Relaxed structures: I41/a SrWO4(001) on I4/mmm Sr2TiO4(001)

1 cell of SrWO4(001) on 2 of Sr2TiO4(001), with [010] along [1-10]; the film is strained by +1.5% and +1.5% in the plane and −1.7% along its normal. The learned potential PET-MAD placed the film on the substrate, for up to three pairs of terminations. DFT then relaxed up to 6 Å on each side of the interface, with the rest of the substrate held and the rest of the film rigid, and the same atoms of each slab alone.

The interface (52 O, 19 Sr, 6 Ti and 7 W atoms), relaxed in r2SCAN+rVV10:
84
Lattice="3.8813 3.8813 0 -3.8813 3.8813 0 0 0 51.2" pbc="T T F"
O -0.007 3.88 6.829
O 3.875 3.88 6.829
Sr -1.936 1.946 6.995
Sr 1.946 1.946 6.995
Ti 0.002 0.004 8.769
O -0.003 1.942 8.781
O -1.944 3.883 8.783
Ti 0.002 3.885 8.769
O 1.937 3.882 8.783
O -0.003 5.823 8.781
Sr -1.939 1.944 10.627
Sr 1.942 1.944 10.627
O -0.005 3.882 10.782
O 3.876 3.882 10.782
O -1.941 1.941 13.095
O 1.941 1.941 13.095
Sr 0 0 13.254
Sr 0 3.881 13.254
Ti -1.941 1.941 15.085
O 0 1.941 15.085
Ti 1.941 1.941 15.085
O -1.941 3.881 15.085
O 1.941 3.881 15.085
O 0 5.822 15.085
Sr 0 0 16.915
Sr 0 3.881 16.915
O -1.941 1.941 17.074
O 1.941 1.941 17.074
O -3.817 3.889 19.372
O -0.06 3.891 19.386
Sr -1.943 1.956 19.541
Sr -1.938 5.788 19.544
O 1.934 3.894 21.245
Ti 0.021 3.854 21.304
O 0.031 1.956 21.371
O -1.921 3.83 21.438
Ti 3.863 3.867 21.411
O -0.01 5.805 21.392
Sr -1.904 5.716 23.211
Sr 1.906 5.8 23.202
O 3.73 3.955 23.286
O 0.206 3.937 23.447
O -1.747 3.725 24.907
O 1.653 2.941 25.27
W 0.005 3.685 25.531
Sr 3.85 3.871 25.994
O 0.387 5.261 26.279
O -0.444 2.419 26.754
O -2.3 4.421 27.894
O 2.345 3.401 27.967
Sr -1.907 1.964 28.788
W 1.941 1.951 28.912
O -0.431 5.445 29.805
O 0.452 2.296 29.853
O -2.407 3.582 30.771
O 2.429 4.201 30.771
W -3.87 3.889 31.757
Sr 0.011 3.89 31.754
O 0.321 1.474 32.739
O -0.294 6.304 32.74
O -1.618 3.414 33.681
O 1.647 4.364 33.679
W -1.929 1.948 34.664
Sr -1.93 5.831 34.666
O 0.487 6.141 35.648
O -0.466 1.64 35.65
O 1.474 3.582 36.592
O -1.453 4.201 36.592
Sr -3.87 3.89 37.575
W 0.011 3.889 37.577
O -0.294 2.423 38.561
O 0.321 5.355 38.56
O 2.287 3.403 39.522
O -2.26 4.376 39.522
Sr -1.931 1.951 40.509
W -1.93 5.83 40.505
O 0.475 2.272 41.466
O -0.454 5.512 41.467
O -2.325 3.597 42.442
O 2.348 4.19 42.44
W -3.871 3.89 43.347
Sr 0.01 3.892 43.383
O 0.229 1.449 44.342
O -0.21 6.327 44.337

The strained slab of I41/a SrWO4(001) alone (28 O, 7 Sr and 7 W atoms), relaxed in r2SCAN+rVV10:
42
Lattice="3.8813 3.8813 0 -3.8813 3.8813 0 0 0 33.6" pbc="T T F"
O 1.455 3.683 7.133
O -1.402 4.123 7.134
Sr -3.854 3.9 8.088
W 0.026 3.902 8.142
O -0.263 2.353 9.048
O 0.316 5.448 9.052
O 2.28 3.44 9.988
O -2.224 4.36 9.988
Sr -1.912 1.96 10.971
W -1.911 5.841 10.953
O 0.521 2.288 11.944
O -0.463 5.513 11.946
O -2.389 3.591 12.906
O 2.447 4.21 12.906
W -3.852 3.898 13.891
Sr 0.03 3.899 13.889
O 0.34 1.483 14.874
O -0.276 6.313 14.875
O -1.6 3.423 15.816
O 1.666 4.373 15.814
W -1.911 1.957 16.798
Sr -1.912 5.84 16.8
O -0.448 1.649 17.785
O 0.505 6.151 17.782
O 1.493 3.591 18.726
O -1.435 4.21 18.727
Sr -3.852 3.899 19.709
W 0.029 3.898 19.712
O -0.276 2.432 20.696
O 0.34 5.364 20.695
O 2.306 3.412 21.657
O -2.242 4.385 21.656
Sr -1.912 1.96 22.643
W -1.912 5.839 22.64
O 0.493 2.281 23.601
O -0.436 5.521 23.601
O -2.307 3.606 24.577
O 2.366 4.199 24.575
W -3.853 3.899 25.482
Sr 0.028 3.901 25.517
O 0.247 1.458 26.476
O -0.192 6.337 26.472
